Relaxed structures: Pm-3m TmIn3(111) on R-3m CuAlO2(11-20)

3 cells of TmIn3(111) on 4 of CuAlO2(11-20), with [10-1] along [2-201]; the film is strained by +1.6% and +1.3% in the plane and −0.8% along its normal. The learned potential PET-MAD placed the film on the substrate, for up to three pairs of terminations. DFT then relaxed up to 6 Å on each side of the interface, with the rest of the substrate held and the rest of the film rigid, and the same atoms of each slab alone.

The interface (52 Al, 52 Cu, 45 In, 104 O and 15 Tm atoms), relaxed in r2SCAN+rVV10:
268
Lattice="-3.2728 5.6484 0 -13.0911 -11.2967 0 0 0 43.2" pbc="T T F"
O -13.273 -9.442 6.534
O -11.271 -7.516 6.529
O -11.637 -3.794 6.534
O -6.728 -3.794 6.534
O -9.634 -1.868 6.529
O -4.725 -1.868 6.529
O -5.091 1.855 6.534
O -3.089 3.781 6.529
Cu -11.453 -5.655 6.592
Cu -9.817 -0.007 6.592
Cu -4.908 -0.007 6.592
Cu -3.272 5.642 6.592
Al -13.091 -2.829 6.781
Al -8.181 -2.829 6.781
Al -6.545 2.819 6.781
Al -1.636 2.819 6.781
Al -12.274 -8.475 7.863
Al -10.638 -2.827 7.863
Al -5.729 -2.827 7.863
Al -4.092 2.822 7.863
O -13.857 -7.486 8.015
O -8.948 -7.486 8.015
O -13.962 -3.814 8.017
O -9.053 -3.814 8.017
O -7.311 -1.838 8.015
O -2.402 -1.838 8.015
O -7.416 1.834 8.017
O -2.507 1.834 8.017
Cu -13.911 -5.651 8.058
Cu -9.002 -5.651 8.058
Cu -7.366 -0.002 8.058
Cu -2.456 -0.002 8.058
O -13.105 -9.433 9.394
O -11.441 -7.514 9.393
Cu -11.453 -5.649 9.403
O -11.469 -3.784 9.394
O -6.56 -3.784 9.394
O -9.805 -1.866 9.393
O -4.896 -1.866 9.393
Cu -9.817 -0.001 9.403
Cu -4.908 -0.001 9.403
O -4.924 1.864 9.394
O -3.26 3.783 9.393
Cu -3.271 5.648 9.403
Al -9.819 -8.473 9.46
Al -8.183 -2.825 9.46
Al -3.274 -2.825 9.46
Al -1.637 2.824 9.46
Al -12.274 -8.472 10.808
O -13.907 -7.505 10.842
O -8.997 -7.505 10.842
Cu -13.908 -5.649 10.841
Cu -8.999 -5.649 10.841
O -13.913 -3.792 10.842
O -9.004 -3.792 10.842
Al -10.638 -2.823 10.808
Al -5.729 -2.823 10.808
O -7.361 -1.857 10.842
O -2.452 -1.857 10.842
Cu -7.363 0 10.841
Cu -2.454 0 10.841
O -7.367 1.856 10.842
O -2.458 1.856 10.842
Al -4.092 2.825 10.808
O -13.091 -9.435 12.251
Al -9.818 -8.472 12.251
O -11.455 -7.511 12.251
Cu -11.455 -5.648 12.251
Cu -6.546 -5.648 12.251
O -11.455 -3.786 12.251
O -6.546 -3.786 12.251
Al -8.182 -2.824 12.251
Al -3.273 -2.824 12.251
O -9.818 -1.862 12.251
O -4.909 -1.862 12.251
Cu -4.909 0 12.251
Cu 0 0 12.251
O -4.909 1.862 12.251
Al -1.636 2.824 12.251
O -3.273 3.786 12.251
Al -12.273 -8.472 13.668
O -13.909 -7.51 13.668
O -9 -7.51 13.668
Cu -13.909 -5.648 13.668
Cu -9 -5.648 13.668
O -13.909 -3.786 13.668
O -9 -3.786 13.668
Al -10.636 -2.824 13.668
Al -5.727 -2.824 13.668
O -7.364 -1.862 13.668
O -2.455 -1.862 13.668
Cu -7.364 0 13.668
Cu -2.455 0 13.668
O -7.364 1.862 13.668
O -2.455 1.862 13.668
Al -4.091 2.824 13.668
O -13.091 -9.435 15.085
Al -9.818 -8.472 15.085
O -11.455 -7.511 15.085
Cu -11.455 -5.648 15.085
Cu -6.546 -5.648 15.085
O -11.455 -3.786 15.085
O -6.546 -3.786 15.085
Al -8.182 -2.824 15.085
Al -3.273 -2.824 15.085
O -9.818 -1.862 15.085
O -4.909 -1.862 15.085
Cu -4.909 0 15.085
Cu 0 0 15.085
O -4.909 1.862 15.085
Al -1.636 2.824 15.085
O -3.273 3.786 15.085
Al -12.273 -8.472 16.503
O -13.909 -7.51 16.503
O -9 -7.51 16.503
Cu -13.909 -5.648 16.503
Cu -9 -5.648 16.503
O -13.909 -3.786 16.503
O -9 -3.786 16.503
Al -10.636 -2.824 16.503
Al -5.727 -2.824 16.503
O -7.364 -1.862 16.503
O -2.455 -1.862 16.503
Cu -7.364 0 16.503
Cu -2.455 0 16.503
O -7.364 1.862 16.503
O -2.455 1.862 16.503
Al -4.091 2.824 16.503
O -13.091 -9.435 17.92
Al -9.818 -8.472 17.92
O -11.455 -7.511 17.92
Cu -11.455 -5.648 17.92
Cu -6.546 -5.648 17.92
O -11.455 -3.786 17.92
O -6.546 -3.786 17.92
Al -8.182 -2.824 17.92
Al -3.273 -2.824 17.92
O -9.818 -1.862 17.92
O -4.909 -1.862 17.92
Cu -4.909 0 17.92
Cu 0 0 17.92
O -4.909 1.862 17.92
Al -1.636 2.824 17.92
O -3.273 3.786 17.92
O -13.903 -7.507 19.333
O -9 -7.508 19.347
Cu -13.908 -5.647 19.336
Cu -9.001 -5.649 19.34
O -9.001 -3.79 19.347
Al -5.728 -2.823 19.338
O -7.364 -1.86 19.341
O -2.462 -1.853 19.322
Cu -7.363 -0.001 19.335
Cu -2.455 0.002 19.324
O -7.369 1.857 19.334
O -2.45 1.856 19.331
Al -4.093 2.828 19.327
Al -12.27 -8.468 19.356
O -13.91 -3.79 19.353
Al -10.64 -2.826 19.355
Al -3.274 -2.817 20.73
O -4.91 -1.857 20.748
O -4.915 1.874 20.738
Al -1.645 2.838 20.73
O -3.272 3.806 20.698
O -13.101 -9.418 20.809
Al -9.826 -8.466 20.767
O -11.452 -7.506 20.759
Cu -11.454 -5.641 20.769
O -11.46 -3.776 20.792
O -6.548 -3.786 20.769
Al -8.18 -2.818 20.75
O -9.81 -1.861 20.769
Cu -9.811 0.001 20.775
Cu -4.908 0.01 20.755
Cu -0.011 0.018 20.753
Cu -13.909 -5.612 22.136
O -2.456 -1.82 22.134
Cu -2.482 0.041 22.127
O -13.894 -7.457 22.153
O -8.98 -7.492 22.191
Cu -8.993 -5.647 22.153
O -13.955 -3.778 22.233
O -9.009 -3.805 22.19
Al -10.624 -2.781 22.246
Al -5.708 -2.82 22.187
O -7.337 -1.85 22.185
Cu -7.349 0.004 22.155
O -7.355 1.855 22.166
O -2.487 1.9 22.162
Al -4.103 2.87 22.166
Al -12.303 -8.436 22.261
O -3.249 3.955 23.377
O -11.412 -7.457 23.512
Cu -11.463 -5.625 23.513
Al -8.19 -2.848 23.529
O -4.807 -1.862 23.535
Cu -0.169 0.11 23.542
O -4.918 1.882 23.527
Al -6.457 2.83 23.514
Al -1.753 2.997 23.474
Al -9.859 -8.397 23.567
O -11.521 -3.763 23.606
O -6.542 -3.708 23.63
O -9.696 -1.838 23.582
Cu -9.746 0.036 23.588
Cu -4.913 0.011 23.59
O -13.373 -9.346 23.777
Tm -5.464 -2.64 25.419
Tm -11.078 -3.605 25.724
In -6.818 0.383 25.707
In -9.311 -6.467 25.84
In -3.957 1.738 25.838
In -15.554 -6.776 25.944
In -2.52 -1.098 25.897
Tm -13.84 -9.549 25.99
In -12.432 -6.67 25.956
In -14.086 -3.961 26.066
In -9.52 -0.643 26.224
In -8.12 -3.752 26.254
In -4.263 -1.775 28.434
In -5.862 1.018 28.494
In -14.107 -7.537 28.613
Tm -10.914 -7.541 28.634
In -12.471 -4.658 28.572
In -5.844 -4.453 28.562
In -10.979 -1.81 28.595
Tm -7.605 -1.74 28.619
In -2.555 0.912 28.607
Tm -4.21 3.763 28.594
In -12.415 -10.375 28.666
In -9.348 -4.685 28.653
In -12.476 -8.43 31.207
Tm -14.114 -5.605 31.208
In -10.84 -5.606 31.208
Tm -7.568 -5.605 31.208
In -12.48 -2.779 31.21
In -9.203 -2.782 31.207
In -5.934 -2.779 31.21
In -7.567 0.042 31.208
Tm -4.295 0.043 31.208
In -1.022 0.042 31.208
In -5.93 2.866 31.207
In -2.662 2.869 31.21
Tm -14.112 -9.372 33.797
Tm -10.839 -3.723 33.797
Tm -7.566 1.925 33.797
In -15.728 -6.532 33.868
In -12.505 -6.53 33.867
In -9.182 -6.532 33.868
In -14.114 -3.749 33.868
In -7.569 -3.749 33.868
In -9.232 -0.882 33.867
In -5.909 -0.883 33.868
In -2.687 -0.882 33.867
In -4.296 1.899 33.868
Tm -10.845 -7.486 36.393
Tm -7.572 -1.837 36.393
Tm -4.299 3.811 36.393
In -12.444 -10.329 36.605
In -14.111 -7.459 36.598
In -12.501 -4.675 36.594
In -9.172 -4.68 36.605
In -5.956 -4.675 36.594
In -10.838 -1.811 36.598
In -4.293 -1.811 36.598
In -5.899 0.968 36.605
In -2.683 0.973 36.594

The strained slab of Pm-3m TmIn3(111) alone (45 In and 15 Tm atoms), relaxed in r2SCAN+rVV10:
60
Lattice="-3.2728 5.6484 0 -13.0911 -11.2967 0 0 0 24" pbc="T T F"
In -12.542 -6.555 6.622
In -15.745 -6.531 6.63
In -9.199 -6.531 6.63
In -14.154 -3.762 6.616
In -7.608 -3.762 6.615
In -9.269 -0.908 6.623
In -5.926 -0.883 6.63
In -2.723 -0.907 6.622
In -4.336 1.887 6.616
Tm -14.148 -9.386 6.932
Tm -10.875 -3.738 6.931
Tm -7.602 1.911 6.931
In -12.462 -10.352 9.366
In -14.142 -7.465 9.373
Tm -10.865 -7.506 9.427
In -12.537 -4.701 9.367
In -9.189 -4.704 9.365
In -5.991 -4.701 9.367
Tm -7.592 -1.858 9.428
In -10.869 -1.817 9.373
In -4.324 -1.817 9.373
In -5.917 0.945 9.365
In -2.719 0.947 9.367
Tm -4.32 3.79 9.427
In -12.495 -8.445 12
Tm -14.132 -5.619 12.001
In -10.859 -5.62 12.001
Tm -7.587 -5.619 12.001
In -12.499 -2.793 12.003
In -9.222 -2.796 12
In -5.953 -2.793 12.003
In -7.586 0.028 12.001
Tm -4.314 0.029 12.001
In -1.041 0.028 12.001
In -5.949 2.852 12
In -2.681 2.855 12.003
Tm -14.131 -9.386 14.59
Tm -10.858 -3.738 14.59
Tm -7.585 1.911 14.59
In -15.747 -6.546 14.661
In -12.524 -6.545 14.66
In -9.201 -6.546 14.661
In -14.133 -3.764 14.661
In -7.588 -3.764 14.661
In -9.252 -0.897 14.66
In -5.928 -0.898 14.661
In -2.706 -0.897 14.66
In -4.315 1.885 14.661
Tm -10.864 -7.5 17.186
Tm -7.591 -1.852 17.186
Tm -4.318 3.797 17.186
In -12.463 -10.343 17.398
In -14.13 -7.474 17.391
In -12.521 -4.689 17.387
In -9.191 -4.695 17.398
In -5.975 -4.689 17.387
In -10.857 -1.825 17.391
In -4.312 -1.825 17.391
In -5.918 0.954 17.398
In -2.702 0.959 17.387
